Relaxed structures from a DFT study of interstitial He at the intrinsic stacking fault on (111) in GaSb (F-43m)

They can include metastable forms and reference structures, such as a clean host or a free molecule. Learned potentials proposed many of the starting structures, and made any amorphous part.

A guest at one site (Ga96HeSb96), relaxed in r2SCAN:
193
Lattice="13.009 -7.5107 0 0 15.0215 0 0 0 28.3559" pbc="T T T"
Sb 13.007 -7.51 2.64
Sb 6.503 -3.754 2.638
Sb 10.84 -3.755 2.638
Sb 4.335 0.001 2.639
Sb 8.672 0.001 2.64
Sb 2.167 3.757 2.639
Sb 6.503 3.756 2.638
Sb 10.839 3.756 2.638
Sb -0.001 7.512 2.638
Sb 4.335 7.513 2.64
Sb 8.671 7.512 2.638
Sb 2.167 11.268 2.638
Ga 8.672 -5.006 3.521
Ga 2.167 -1.25 3.523
Ga 6.504 -1.25 3.523
Ga 10.841 -1.251 3.523
Ga -0.001 2.505 3.523
Ga 4.335 2.505 3.523
Ga 8.672 2.505 3.523
Ga 2.167 6.26 3.523
Ga 6.503 6.26 3.523
Ga 10.839 6.26 3.523
Ga -0.001 10.016 3.521
Ga 4.335 10.017 3.523
Sb 8.671 -5.006 6.176
Sb 2.167 -1.25 6.178
Sb 6.503 -1.25 6.178
Sb 10.84 -1.251 6.177
Sb -0.001 2.505 6.178
Sb 4.335 2.505 6.178
Sb 8.671 2.505 6.177
Sb 13.008 2.505 6.176
Sb 2.167 6.26 6.178
Sb 6.503 6.26 6.177
Sb 10.839 6.26 6.177
Sb 4.335 10.016 6.177
Ga 10.84 -6.258 7.059
Ga 4.335 -2.502 7.062
Ga 8.672 -2.502 7.059
Ga 2.168 1.253 7.062
Ga 6.503 1.253 7.062
Ga 10.84 1.253 7.059
Ga -0.001 5.008 7.062
Ga 4.335 5.008 7.062
Ga 8.671 5.008 7.061
Ga 2.167 8.764 7.059
Ga 6.504 8.764 7.059
Ga -0.001 12.519 7.059
Sb 10.839 -6.258 9.712
Sb 4.335 -2.503 9.715
Sb 8.671 -2.503 9.712
Sb 13.007 -2.503 9.715
Sb 2.167 1.253 9.716
Sb 6.502 1.253 9.716
Sb 10.839 1.253 9.712
Sb 4.335 5.007 9.715
Sb 8.671 5.008 9.715
Sb 13.007 5.008 9.712
Sb 2.166 8.763 9.712
Sb 6.503 8.763 9.712
Ga 13.007 -7.51 10.6
Ga 6.504 -3.755 10.6
Ga 10.839 -3.755 10.6
Ga 4.335 0 10.605
Ga 8.672 0.001 10.6
Ga 2.167 3.757 10.605
Ga 6.504 3.757 10.605
Ga 10.841 3.756 10.6
Ga -0.001 7.513 10.6
Ga 4.335 7.513 10.6
Ga 8.672 7.513 10.6
Ga 2.166 11.267 10.6
Sb 6.504 -3.756 13.269
Sb 10.837 -3.756 13.27
Sb 4.334 0 13.275
Sb 8.672 -0.001 13.269
Sb 13.007 0.002 13.27
Sb 2.167 3.755 13.275
Sb 6.503 3.755 13.274
Sb 10.841 3.755 13.269
Sb 4.334 7.513 13.269
Sb 8.671 7.513 13.269
Sb 13.005 7.51 13.27
Sb 2.165 11.265 13.27
Ga 10.838 -6.259 14.164
Ga 8.67 -2.504 14.164
Ga 13.004 -2.502 14.157
Ga 2.162 1.249 14.165
Ga 6.506 1.249 14.165
Ga 10.838 1.252 14.164
Ga 4.334 5.011 14.165
Ga 8.673 5.009 14.157
Ga 13.007 5.007 14.164
Ga 2.166 8.762 14.164
Ga 6.502 8.762 14.164
Ga 4.334 12.514 14.157
Sb 10.842 -6.256 16.833
Sb 8.669 -2.503 16.833
Sb 12.986 -2.49 16.825
Sb 2.162 1.249 16.83
Sb 6.51 1.249 16.83
Sb 10.839 1.255 16.833
Sb 4.336 5.015 16.83
Sb 8.695 5.021 16.825
Sb 2.166 8.76 16.833
Sb 6.506 8.761 16.833
Sb 0.003 12.519 16.833
Sb 4.336 12.492 16.825
Ga 10.833 -3.755 17.724
Ga 0 0.001 17.721
Ga 4.336 -0.038 17.71
Ga 8.674 0.001 17.721
Ga 13.006 0.008 17.724
Ga 2.134 3.776 17.71
Ga 6.538 3.776 17.71
Ga 10.848 3.756 17.724
Ga 4.337 7.513 17.721
Ga 8.677 7.518 17.724
Ga 2.164 11.26 17.724
Ga 6.509 11.261 17.724
He 4.336 2.504 18.609
Sb 10.838 -3.754 20.377
Sb 0.001 0.002 20.376
Sb 4.335 -0.007 20.382
Sb 8.669 0.001 20.376
Sb 13.006 0.002 20.377
Sb 2.161 3.759 20.382
Sb 6.51 3.759 20.382
Sb 10.842 3.757 20.377
Sb 4.335 7.508 20.376
Sb 8.673 7.512 20.377
Sb 2.167 11.264 20.377
Sb 6.503 11.264 20.377
Ga 8.672 -5.007 21.261
Ga 13.006 -5.005 21.262
Ga 6.503 -1.254 21.262
Ga 10.837 -1.25 21.259
Ga 4.336 2.504 21.301
Ga 8.674 2.506 21.262
Ga 2.164 6.261 21.262
Ga 6.507 6.26 21.262
Ga 10.843 6.261 21.259
Ga -0.001 10.015 21.261
Ga 4.336 10.011 21.259
Ga 2.168 13.767 21.262
Sb 8.671 -5.007 23.916
Sb 13.006 -5.007 23.917
Sb 6.505 -1.253 23.917
Sb 10.84 -1.251 23.915
Sb 4.335 2.504 23.944
Sb 8.673 2.504 23.917
Sb 2.166 6.261 23.917
Sb 6.504 6.261 23.917
Sb 10.839 6.259 23.915
Sb -0.001 10.015 23.916
Sb 4.335 10.015 23.915
Sb 2.166 13.769 23.917
Ga 10.839 -6.259 24.801
Ga 4.336 -2.503 24.8
Ga 8.673 -2.503 24.801
Ga 2.161 1.249 24.807
Ga 6.51 1.249 24.807
Ga 10.841 1.252 24.801
Ga -0.001 5.008 24.8
Ga 4.336 5.015 24.807
Ga 8.672 5.008 24.8
Ga 13.007 5.008 24.801
Ga 2.168 8.765 24.801
Ga 6.503 8.765 24.801
Sb 10.839 -6.259 27.456
Sb 4.335 -2.503 27.455
Sb 8.672 -2.503 27.456
Sb 13.008 -2.503 27.455
Sb 2.165 1.251 27.46
Sb 6.506 1.251 27.46
Sb 10.84 1.252 27.456
Sb 4.335 5.011 27.46
Sb 8.672 5.008 27.455
Sb 13.007 5.008 27.456
Sb 2.167 8.764 27.456
Sb 6.503 8.764 27.456
Ga 6.504 -3.754 28.339
Ga 10.84 -3.755 28.339
Ga 4.336 0 28.34
Ga 8.674 0 28.342
Ga 2.167 3.757 28.34
Ga 6.504 3.757 28.34
Ga 10.84 3.756 28.339
Ga 0 7.512 28.339
Ga 4.335 7.514 28.342
Ga 8.671 7.512 28.339
Ga 13.006 7.511 28.342
Ga 2.167 11.268 28.339

A guest at one site (Ga96HeSb96), relaxed in r2SCAN:
193
Lattice="13.009 -7.5107 0 0 15.0215 0 0 0 28.3559" pbc="T T T"
Ga 8.707 -0.021 0
Ga 12.974 7.49 -0.001
Ga 4.335 7.551 -0.002
Sb 6.505 -3.756 2.641
Sb 10.842 -3.758 2.641
Sb 4.337 -0.003 2.638
Sb 2.167 3.755 2.637
Sb 6.505 3.755 2.637
Sb 10.84 3.754 2.64
Sb 0.001 7.51 2.639
Sb 4.335 7.516 2.648
Sb 8.671 7.51 2.64
Sb 2.168 11.266 2.64
Sb 8.678 -0.004 2.65
Sb 13.004 7.506 2.65
Ga 8.674 -5.008 3.524
Ga 2.17 -1.253 3.525
Ga 6.504 -1.253 3.525
Ga 10.846 -1.256 3.53
Ga 0.001 2.503 3.524
Ga 4.336 2.503 3.52
Ga 8.672 2.504 3.524
Ga 2.168 6.257 3.524
Ga 6.504 6.258 3.523
Ga 10.836 6.255 3.53
Ga 0 10.014 3.523
Ga 4.337 10.019 3.529
Sb 8.673 -5.009 6.179
Sb 2.169 -1.253 6.18
Sb 6.506 -1.253 6.18
Sb 10.844 -1.254 6.183
Sb 0.001 2.502 6.179
Sb 4.337 2.502 6.175
Sb 8.673 2.502 6.179
Sb 2.169 6.258 6.179
Sb 6.504 6.258 6.178
Sb 10.839 6.257 6.183
Sb 0 10.013 6.179
Sb 4.337 10.016 6.183
Ga 10.842 -6.26 7.063
Ga 4.338 -2.503 7.065
Ga 8.674 -2.505 7.063
Ga 2.17 1.251 7.062
Ga 6.505 1.251 7.061
Ga 10.842 1.251 7.062
Ga 0.003 5.005 7.064
Ga 4.337 5.006 7.06
Ga 8.672 5.005 7.064
Ga 2.169 8.762 7.062
Ga 6.505 8.761 7.062
Ga 0.001 12.517 7.063
Sb 10.841 -6.26 9.716
Sb 4.337 -2.504 9.718
Sb 8.673 -2.504 9.716
Sb 2.169 1.251 9.715
Sb 6.505 1.251 9.714
Sb 10.841 1.252 9.715
Sb 0.001 5.006 9.717
Sb 4.337 5.006 9.714
Sb 8.673 5.006 9.716
Sb 2.168 8.762 9.715
Sb 6.505 8.761 9.715
Sb 0.001 12.517 9.716
Ga 6.506 -3.757 10.604
Ga 10.842 -3.756 10.604
Ga 0.002 0 10.603
Ga 4.338 0 10.604
Ga 8.674 0 10.603
Ga 2.169 3.755 10.603
Ga 6.505 3.755 10.603
Ga 10.842 3.755 10.604
Ga 0.001 7.511 10.603
Ga 4.337 7.51 10.602
Ga 8.674 7.511 10.603
Ga 2.169 11.266 10.604
Sb 6.504 -3.756 13.273
Sb 10.839 -3.755 13.273
Sb -0.001 0 13.273
Sb 4.336 0 13.273
Sb 8.673 0 13.273
Sb 2.167 3.756 13.272
Sb 6.504 3.755 13.272
Sb 10.841 3.756 13.273
Sb -0.001 7.512 13.272
Sb 4.336 7.511 13.272
Sb 8.672 7.511 13.272
Sb 2.167 11.266 13.273
Ga 10.839 -6.259 14.166
Ga 8.671 -2.503 14.167
Ga 13.006 -2.503 14.162
Ga 2.167 1.252 14.164
Ga 6.504 1.251 14.165
Ga 10.839 1.252 14.166
Ga 4.335 5.007 14.163
Ga 8.672 5.007 14.163
Ga 2.167 8.762 14.166
Ga 6.503 8.761 14.166
Ga -0.001 12.518 14.166
Ga 4.335 12.517 14.164
Sb 10.841 -6.257 16.835
Sb 8.671 -2.502 16.835
Sb 13.005 -2.5 16.83
Sb 2.167 1.253 16.832
Sb 6.504 1.253 16.833
Sb 10.84 1.254 16.835
Sb 4.336 5.009 16.831
Sb 8.676 5.011 16.83
Sb 2.167 8.763 16.834
Sb 6.505 8.763 16.834
Sb 0 12.519 16.835
Sb 4.336 12.515 16.831
Ga 6.505 -3.755 17.723
Ga 10.84 -3.753 17.723
Ga 0 0.002 17.723
Ga 4.336 -0.003 17.715
Ga 8.672 0.002 17.724
Ga 2.165 3.759 17.713
Ga 6.508 3.759 17.714
Ga 10.842 3.758 17.723
Ga -0.001 7.513 17.722
Ga 4.337 7.512 17.721
Ga 8.674 7.513 17.723
Ga 2.168 11.266 17.723
Sb 13.008 -7.511 20.376
Sb 10.839 -3.754 20.375
Sb 4.334 -0.008 20.365
Sb 8.67 0.001 20.376
Sb 13.006 0 20.375
Sb 2.16 3.759 20.363
Sb 6.509 3.76 20.364
Sb 10.839 3.757 20.376
Sb 4.335 7.511 20.374
Sb 8.673 7.512 20.375
Sb 2.166 11.264 20.376
Sb 6.503 11.265 20.376
Ga 4.334 2.504 21.213
Ga 8.672 -5.006 21.26
Ga 13.007 -5.006 21.258
Ga 6.503 -1.253 21.26
Ga 10.838 -1.251 21.261
Ga 8.672 2.505 21.259
Ga 13.007 2.503 21.26
Ga 2.166 6.26 21.257
Ga 6.504 6.261 21.257
Ga 10.84 6.26 21.261
Ga 4.335 10.013 21.26
Ga 2.166 13.768 21.26
Sb 8.672 -5.007 23.916
Sb 6.504 -1.253 23.915
Sb 10.841 -1.252 23.916
Sb -0.001 2.501 23.914
Sb 4.335 2.504 23.856
Sb 8.671 2.502 23.914
Sb 13.007 2.503 23.916
Sb 2.167 6.259 23.912
Sb 6.502 6.259 23.912
Sb 10.838 6.258 23.916
Sb 4.335 10.015 23.915
Sb 2.165 13.768 23.914
Ga 10.84 -6.259 24.799
Ga 4.335 -2.503 24.8
Ga 8.673 -2.503 24.799
Ga 2.168 1.251 24.798
Ga 6.502 1.251 24.798
Ga 10.84 1.251 24.799
Ga 0 5.006 24.799
Ga 4.335 5.008 24.799
Ga 8.669 5.006 24.799
Ga 13.006 5.007 24.799
Ga 2.167 8.763 24.797
Ga 6.504 8.762 24.798
He 4.336 2.502 26.567
Sb 4.336 -2.504 27.457
Sb 8.679 -2.512 27.455
Sb 2.121 1.224 27.473
Sb 6.551 1.223 27.473
Sb 10.85 1.25 27.455
Sb -0.001 5.006 27.456
Sb 8.67 5.006 27.456
Sb 13.002 4.999 27.455
Sb 4.335 5.06 27.473
Sb 2.164 8.772 27.453
Sb 6.507 8.772 27.454
Sb 10.83 8.759 27.455
Ga 6.507 -3.75 28.342
Ga 10.845 -3.762 28.342
Ga 4.336 0.001 28.339
Ga 2.168 3.755 28.337
Ga 6.503 3.753 28.338
Ga 10.836 3.751 28.341
Ga 0.006 7.509 28.34
Ga 8.666 7.509 28.341
Ga 2.166 11.272 28.341

A guest at one site (Ga96HeSb96), relaxed in r2SCAN:
193
Lattice="13.009 -7.5107 0 0 15.0215 0 0 0 28.3559" pbc="T T T"
Sb 6.504 -3.755 2.638
Sb 10.841 -3.755 2.638
Sb -0.001 0 2.639
Sb 4.336 0.001 2.64
Sb 8.672 0 2.639
Sb 2.168 3.755 2.64
Sb 6.503 3.755 2.64
Sb 10.839 3.755 2.638
Sb 0 7.51 2.638
Sb 4.336 7.511 2.639
Sb 8.671 7.51 2.638
Sb 2.168 11.267 2.638
Ga 8.672 -5.007 3.52
Ga 2.168 -1.251 3.524
Ga 6.504 -1.251 3.524
Ga 10.841 -1.252 3.522
Ga 0 2.504 3.524
Ga 4.336 2.504 3.526
Ga 8.672 2.504 3.523
Ga 2.168 6.259 3.523
Ga 6.504 6.259 3.523
Ga 10.84 6.259 3.522
Ga 0 10.015 3.52
Ga 4.336 10.015 3.522
Sb 8.672 -5.007 6.174
Sb 2.168 -1.251 6.179
Sb 6.504 -1.251 6.179
Sb 10.841 -1.252 6.178
Sb 0 2.503 6.179
Sb 4.336 2.504 6.181
Sb 8.671 2.503 6.179
Sb 2.168 6.259 6.179
Sb 6.503 6.259 6.179
Sb 10.839 6.259 6.178
Sb -0.001 10.015 6.174
Sb 4.336 10.015 6.178
Ga 10.839 -6.258 7.059
Ga 4.336 -2.503 7.063
Ga 8.673 -2.504 7.059
Ga 2.168 1.252 7.066
Ga 6.504 1.252 7.066
Ga 10.842 1.252 7.059
Ga 0 5.007 7.063
Ga 4.336 5.007 7.066
Ga 8.672 5.007 7.063
Ga 2.167 8.764 7.059
Ga 6.505 8.764 7.059
Ga -0.001 12.517 7.059
Sb 4.335 -2.503 9.717
Sb 8.673 -2.506 9.712
Sb 2.168 1.252 9.72
Sb 6.503 1.252 9.72
Sb 10.842 1.252 9.712
Sb 0 5.006 9.717
Sb 4.335 5.006 9.72
Sb 8.671 5.006 9.717
Sb 13.007 5.005 9.712
Sb 2.166 8.765 9.712
Sb 6.505 8.764 9.712
Sb 10.837 8.763 9.712
Ga 6.505 -3.754 10.603
Ga 10.841 -3.756 10.604
Ga 4.336 -0.001 10.612
Ga 8.676 -0.002 10.595
Ga 2.167 3.756 10.612
Ga 6.505 3.756 10.612
Ga 10.84 3.755 10.603
Ga 0.001 7.511 10.604
Ga 4.336 7.515 10.595
Ga 8.671 7.511 10.604
Ga 13.005 7.509 10.595
Ga 2.167 11.267 10.604
Sb 6.505 -3.752 13.274
Sb 10.842 -3.759 13.274
Sb 4.335 0.001 13.282
Sb 8.692 -0.013 13.263
Sb 2.168 3.754 13.282
Sb 6.502 3.754 13.282
Sb 10.837 3.752 13.274
Sb 0.003 7.51 13.274
Sb 4.335 7.533 13.263
Sb 8.667 7.51 13.274
Sb 12.987 7.498 13.263
Sb 2.165 11.269 13.274
Ga 4.334 -2.503 14.166
Ga 8.675 -2.51 14.168
Ga 2.133 1.231 14.163
Ga 6.536 1.231 14.163
Ga 10.845 1.249 14.168
Ga -0.001 5.006 14.167
Ga 4.334 5.044 14.163
Ga 8.67 5.006 14.167
Ga 13.002 5.001 14.168
Ga 2.164 8.768 14.167
Ga 6.504 8.768 14.167
Ga 10.832 8.76 14.168
He 4.335 2.503 15.365
Sb 4.336 -2.503 16.835
Sb 8.677 -2.507 16.837
Sb 2.137 1.234 16.844
Sb 6.535 1.233 16.844
Sb 10.846 1.25 16.836
Sb 0.001 5.007 16.835
Sb 4.336 5.043 16.844
Sb 8.671 5.006 16.835
Sb 13.004 5.004 16.837
Sb 2.167 8.768 16.836
Sb 6.505 8.768 16.836
Sb 10.835 8.76 16.837
Ga 6.506 -3.751 17.725
Ga 10.844 -3.758 17.725
Ga 4.337 0.005 17.714
Ga 8.693 -0.011 17.739
Ga 2.173 3.753 17.714
Ga 6.5 3.753 17.714
Ga 10.838 3.753 17.725
Ga 0.004 7.51 17.725
Ga 4.337 7.535 17.739
Ga 8.669 7.51 17.725
Ga 12.989 7.499 17.739
Ga 2.168 11.27 17.725
Sb 6.504 -3.755 20.378
Sb 10.841 -3.757 20.378
Sb 4.335 0.001 20.37
Sb 8.677 -0.003 20.387
Sb 2.168 3.754 20.37
Sb 6.503 3.754 20.37
Sb 10.839 3.754 20.378
Sb 0 7.51 20.378
Sb 4.335 7.516 20.387
Sb 8.67 7.51 20.378
Sb 13.003 7.507 20.387
Sb 2.167 11.267 20.378
Ga 8.672 -5.007 21.261
Ga 2.17 -1.251 21.26
Ga 6.502 -1.251 21.26
Ga 10.845 -1.255 21.266
Ga 0.001 2.504 21.26
Ga 4.336 2.503 21.258
Ga 8.67 2.504 21.26
Ga 2.167 6.257 21.26
Ga 6.504 6.256 21.26
Ga 10.836 6.256 21.266
Ga -0.001 10.014 21.262
Ga 4.336 10.019 21.266
Sb 8.672 -5.007 23.916
Sb 2.168 -1.252 23.916
Sb 6.503 -1.252 23.916
Sb 10.842 -1.253 23.92
Sb 0 2.504 23.916
Sb 4.335 2.503 23.914
Sb 8.671 2.504 23.916
Sb 2.167 6.258 23.916
Sb 6.503 6.258 23.916
Sb 10.838 6.257 23.92
Sb -0.001 10.014 23.916
Sb 4.335 10.016 23.92
Ga 10.841 -6.259 24.8
Ga 4.336 -2.502 24.803
Ga 8.672 -2.503 24.8
Ga 2.168 1.252 24.8
Ga 6.503 1.252 24.8
Ga 10.84 1.252 24.8
Ga 0.001 5.006 24.803
Ga 4.336 5.006 24.8
Ga 8.67 5.006 24.803
Ga 2.168 8.762 24.8
Ga 6.504 8.762 24.8
Ga 0 12.518 24.8
Sb 10.84 -6.259 27.455
Sb 4.335 -2.503 27.457
Sb 8.672 -2.504 27.455
Sb 2.168 1.252 27.455
Sb 6.503 1.252 27.455
Sb 10.84 1.252 27.455
Sb 0 5.007 27.457
Sb 4.335 5.007 27.455
Sb 8.671 5.006 27.457
Sb 2.167 8.762 27.455
Sb 6.504 8.762 27.455
Sb -0.001 12.518 27.455
Ga 6.504 -3.755 28.339
Ga 10.841 -3.755 28.339
Ga 0 0 28.34
Ga 4.336 0.001 28.341
Ga 8.672 0 28.34
Ga 2.169 3.755 28.341
Ga 6.503 3.755 28.341
Ga 10.84 3.756 28.339
Ga 0 7.511 28.339
Ga 4.336 7.511 28.34
Ga 8.672 7.511 28.339
Ga 2.168 11.267 28.339

A guest at one site (Ga96HeSb96), relaxed in r2SCAN:
193
Lattice="13.009 -7.5107 0 0 15.0215 0 0 0 28.3559" pbc="T T T"
Sb 6.504 -3.755 2.639
Sb 10.84 -3.755 2.639
Sb 0.001 0.001 2.637
Sb 4.336 0.001 2.639
Sb 8.67 0.001 2.637
Sb 2.168 3.755 2.639
Sb 6.503 3.755 2.639
Sb 10.84 3.755 2.639
Sb -0.001 7.51 2.639
Sb 4.336 7.509 2.637
Sb 8.672 7.51 2.639
Sb 2.168 11.266 2.639
Ga 8.672 -5.007 3.522
Ga 2.168 -1.251 3.523
Ga 6.504 -1.251 3.524
Ga 10.838 -1.25 3.52
Ga 0 2.504 3.523
Ga 4.336 2.504 3.526
Ga 8.672 2.504 3.523
Ga 2.168 6.259 3.523
Ga 6.504 6.259 3.523
Ga 10.843 6.26 3.52
Ga 0 10.014 3.522
Ga 4.336 10.012 3.52
Sb 8.672 -5.007 6.178
Sb 2.168 -1.251 6.179
Sb 6.503 -1.251 6.179
Sb 10.836 -1.249 6.174
Sb 0.001 2.503 6.179
Sb 4.335 2.503 6.182
Sb 8.671 2.503 6.179
Sb 2.168 6.258 6.179
Sb 6.503 6.258 6.179
Sb 10.844 6.261 6.175
Sb -0.001 10.014 6.178
Sb 4.336 10.009 6.174
Ga 10.841 -6.257 7.062
Ga 8.671 -2.504 7.062
Ga 13.004 -2.501 7.053
Ga 2.168 1.252 7.07
Ga 6.504 1.252 7.069
Ga 10.84 1.253 7.062
Ga 4.336 5.007 7.069
Ga 8.677 5.01 7.053
Ga 2.167 8.762 7.062
Ga 6.505 8.762 7.062
Ga 0.001 12.518 7.062
Ga 4.336 12.513 7.053
Sb 10.842 -6.256 9.716
Sb 8.668 -2.503 9.716
Sb 12.988 -2.493 9.705
Sb 2.168 1.252 9.723
Sb 6.503 1.252 9.722
Sb 10.837 1.255 9.716
Sb 4.336 5.006 9.722
Sb 8.691 5.018 9.705
Sb 2.166 8.759 9.716
Sb 6.505 8.759 9.716
Sb 0.003 12.518 9.716
Sb 4.336 12.495 9.705
Ga 10.834 -3.754 10.606
Ga 0 0 10.605
Ga 4.336 -0.037 10.599
Ga 8.672 0 10.605
Ga 13.004 0.005 10.606
Ga 2.136 3.774 10.599
Ga 6.536 3.774 10.6
Ga 10.847 3.757 10.606
Ga 4.336 7.51 10.605
Ga 8.676 7.515 10.606
Ga 2.166 11.26 10.606
Ga 6.506 11.26 10.606
He 4.335 2.503 11.792
Sb 10.834 -3.754 13.276
Sb 0 0 13.275
Sb 4.335 -0.037 13.281
Sb 8.671 0 13.275
Sb 13.003 0.003 13.276
Sb 2.135 3.773 13.281
Sb 6.535 3.773 13.282
Sb 10.845 3.757 13.276
Sb 4.335 7.509 13.275
Sb 8.676 7.514 13.276
Sb 2.166 11.26 13.276
Sb 6.504 11.26 13.276
Ga 10.842 -6.257 14.169
Ga 8.666 -2.504 14.169
Ga 12.987 -2.493 14.182
Ga 2.171 1.254 14.156
Ga 6.498 1.253 14.156
Ga 10.836 1.254 14.169
Ga 4.334 5 14.156
Ga 8.69 5.018 14.182
Ga 2.165 8.757 14.169
Ga 6.504 8.757 14.169
Ga 0.002 12.518 14.169
Ga 4.334 12.494 14.182
Sb 10.842 -6.258 16.838
Sb 8.671 -2.503 16.838
Sb 13.005 -2.501 16.847
Sb 2.169 1.253 16.828
Sb 6.504 1.252 16.828
Sb 10.84 1.253 16.838
Sb 4.337 5.007 16.828
Sb 8.677 5.01 16.847
Sb 2.168 8.761 16.837
Sb 6.505 8.761 16.837
Sb 0.002 12.518 16.838
Sb 4.336 12.513 16.847
Ga 6.507 -3.758 17.729
Ga 10.838 -3.755 17.729
Ga 0.003 0.002 17.723
Ga 4.337 0.002 17.721
Ga 8.671 0.002 17.723
Ga 2.17 3.755 17.721
Ga 6.504 3.755 17.721
Ga 10.845 3.756 17.729
Ga -0.001 7.514 17.729
Ga 4.337 7.509 17.723
Ga 8.675 7.514 17.729
Ga 2.167 11.264 17.729
Sb 6.505 -3.757 20.381
Sb 10.839 -3.756 20.381
Sb 0 0 20.376
Sb 4.336 0 20.374
Sb 8.671 0 20.376
Sb 2.168 3.755 20.374
Sb 6.504 3.755 20.374
Sb 10.841 3.755 20.381
Sb -0.001 7.512 20.381
Sb 4.336 7.509 20.376
Sb 8.672 7.512 20.381
Sb 2.167 11.265 20.381
Ga 8.672 -5.007 21.266
Ga 2.169 -1.251 21.26
Ga 6.504 -1.251 21.26
Ga 10.839 -1.251 21.262
Ga 0.001 2.504 21.26
Ga 4.336 2.504 21.259
Ga 8.672 2.504 21.26
Ga 2.168 6.258 21.26
Ga 6.504 6.258 21.26
Ga 10.842 6.26 21.261
Ga 0 10.014 21.266
Ga 4.336 10.013 21.261
Sb 8.672 -5.007 23.92
Sb 2.168 -1.252 23.916
Sb 6.504 -1.252 23.916
Sb 10.84 -1.252 23.917
Sb 0 2.504 23.916
Sb 4.336 2.503 23.914
Sb 8.672 2.504 23.916
Sb 2.168 6.258 23.916
Sb 6.504 6.258 23.916
Sb 10.841 6.259 23.917
Sb -0.001 10.014 23.92
Sb 4.336 10.014 23.917
Ga 10.841 -6.259 24.801
Ga 4.336 -2.504 24.8
Ga 8.672 -2.503 24.801
Ga 2.169 1.252 24.8
Ga 6.504 1.252 24.8
Ga 10.84 1.252 24.801
Ga 0 5.007 24.8
Ga 4.336 5.007 24.8
Ga 8.673 5.007 24.8
Ga 2.168 8.762 24.801
Ga 6.504 8.762 24.801
Ga 0 12.519 24.801
Sb 10.841 -6.259 27.456
Sb 4.336 -2.504 27.455
Sb 8.672 -2.503 27.456
Sb 2.168 1.252 27.454
Sb 6.503 1.252 27.454
Sb 10.84 1.252 27.456
Sb -0.001 5.007 27.455
Sb 4.336 5.006 27.454
Sb 8.672 5.007 27.455
Sb 2.168 8.762 27.456
Sb 6.504 8.762 27.456
Sb 0 12.518 27.456
Ga 6.504 -3.755 28.34
Ga 10.841 -3.755 28.34
Ga 0.001 0.001 28.338
Ga 4.336 0 28.34
Ga 8.671 0.001 28.339
Ga 2.168 3.755 28.34
Ga 6.504 3.755 28.34
Ga 10.841 3.756 28.34
Ga 0 7.511 28.34
Ga 4.336 7.51 28.338
Ga 8.672 7.511 28.34
Ga 2.168 11.266 28.34
